Relaxed crystal structures

Ti8Si8C (Pm), no spin, relaxed in r2SCAN:
{"group": "Pm", "cell": {"a": 6.745, "b": 7.175, "c": 4.996, "beta": 89.37}, "sites": [["Ti", "1a", 0.158, 0, 0.11], ["Ti", "1a", 0.7016, 0, 0.3651], ["Si", "1a", 0.03, 0, 0.6369], ["Si", "1a", 0.5591, 0, 0.8425], ["Ti", "1b", 0.1867, 0.5, 0.1171], ["Ti", "1b", 0.6787, 0.5, 0.3576], ["Si", "1b", 0.0518, 0.5, 0.6405], ["Si", "1b", 0.5389, 0.5, 0.8352], ["Ti", "2c", 0.324, 0.2322, 0.6164], ["Ti", "2c", 0.8174, 0.2527, 0.8674], ["Si", "2c", 0.4573, 0.2448, 0.1341], ["Si", "2c", 0.9609, 0.2573, 0.3457], ["C", "1a", 0.4073, 0, 0.3276]]}
